Relaxed structures: W(110) on AlF3(01−12) (rhombohedral trifluoride structure)

The metal film is strained to fit the substrate, and the learned potential PET-MAD placed it. DFT then relaxed the substrate's upper half and the film's two nearest planes, with the rest of the film rigid.

The substrate's slab alone (18 Al and 54 F atoms), relaxed in r2SCAN+rVV10:
72
Lattice="4.8015 5.0022 0 -9.603 5.0022 0 0 0 30.2942" pbc="T T F"
F -1.917 2.199 5.5
F -6.719 7.201 5.5
F -1.917 7.201 5.5
F -8.313 5.631 6.813
F -3.512 5.631 6.813
F 1.29 5.631 6.813
F -3.908 3.173 6.856
F 0.893 3.173 6.856
F -3.908 8.175 6.856
Al -2.433 2.099 7.082
Al -7.235 7.102 7.082
Al -2.433 7.102 7.082
Al -4.8 4.584 7.382
Al 0.002 4.584 7.382
Al -4.8 9.586 7.382
F -1.032 0.99 7.54
F -5.834 5.992 7.54
F -1.032 5.992 7.54
F -6.246 3.596 7.564
F -1.445 3.596 7.564
F 3.357 3.596 7.564
F -2.861 2.004 8.924
F -7.662 7.006 8.924
F -2.861 7.006 8.924
F -4.255 4.514 9.027
F 0.547 4.514 9.027
F -4.255 9.516 9.027
F -0.957 2.929 10.357
F -6.245 5.43 10.357
F -1.443 5.43 10.357
F 3.358 5.43 10.357
F -5.759 7.931 10.357
F -0.957 7.931 10.357
Al -2.401 1.911 10.707
Al -4.801 4.412 10.707
Al 0 4.412 10.707
Al -7.202 6.913 10.707
Al -2.401 6.913 10.707
Al -4.801 9.414 10.707
F -3.357 3.383 11.068
F 1.444 3.383 11.068
F -8.637 5.898 11.068
F -3.835 5.898 11.068
F 0.966 5.898 11.068
F -3.357 8.385 11.068
F -1.843 1.808 12.387
F -6.645 6.811 12.387
F -1.843 6.811 12.387
F -5.258 4.318 12.489
F -0.457 4.318 12.489
F -5.258 9.321 12.489
F -3.837 2.727 13.85
F 0.964 2.727 13.85
F -3.837 7.729 13.85
F -8.228 5.332 13.872
F -3.426 5.332 13.872
F 1.375 5.332 13.872
Al -2.391 1.738 14.03
Al -7.192 6.74 14.03
Al -2.391 6.74 14.03
Al -4.826 4.222 14.332
Al -0.024 4.222 14.332
Al -4.826 9.224 14.332
F -1.105 0.689 14.601
F -1.499 3.147 14.559
F -5.907 5.691 14.601
F -1.105 5.691 14.601
F -6.3 8.15 14.559
F -1.499 8.15 14.559
F -4.31 4.124 15.913
F 0.492 4.124 15.913
F -4.31 9.127 15.913

The strained film alone (40 W atoms), relaxed in r2SCAN+rVV10:
40
Lattice="4.8015 5.0022 0 -9.603 5.0022 0 0 0 30.2942" pbc="T T F"
W -0.919 1.536 18.271
W -5.72 4.037 18.271
W -2.839 4.037 18.271
W 0.042 4.037 18.271
W 2.923 4.037 18.271
W -7.641 6.538 18.271
W -4.76 6.538 18.271
W -1.879 6.538 18.271
W 1.002 6.538 18.271
W -3.799 9.039 18.271
W 0.04 0.288 20.409
W -4.762 2.789 20.409
W -1.881 2.789 20.409
W 1 2.789 20.409
W -6.682 5.29 20.409
W -3.801 5.29 20.409
W -0.92 5.29 20.409
W 1.96 5.29 20.409
W -5.722 7.791 20.409
W -2.841 7.791 20.409
W -0.922 1.538 22.633
W -5.724 4.039 22.633
W -2.843 4.039 22.633
W 0.038 4.039 22.633
W 2.919 4.039 22.633
W -7.644 6.54 22.633
W -4.763 6.54 22.633
W -1.883 6.54 22.633
W 0.998 6.54 22.633
W -3.803 9.041 22.633
W 0.038 0.288 24.868
W -4.763 2.789 24.868
W -1.883 2.789 24.868
W 0.998 2.789 24.868
W -6.684 5.29 24.868
W -3.803 5.29 24.868
W -0.922 5.29 24.868
W 1.959 5.29 24.868
W -5.724 7.791 24.868
W -2.843 7.791 24.868
